Relaxed crystal structures

LiMoN2 (R-3m), relaxed in r2SCAN:
{"group": "R-3m", "cell": {"a": 2.948, "c": 15.337}, "sites": [["N", "6c", 0, 0, 0.2568], ["Mo", "3a", 0, 0, 0], ["Li", "3b", 0, 0, 0.5]]}
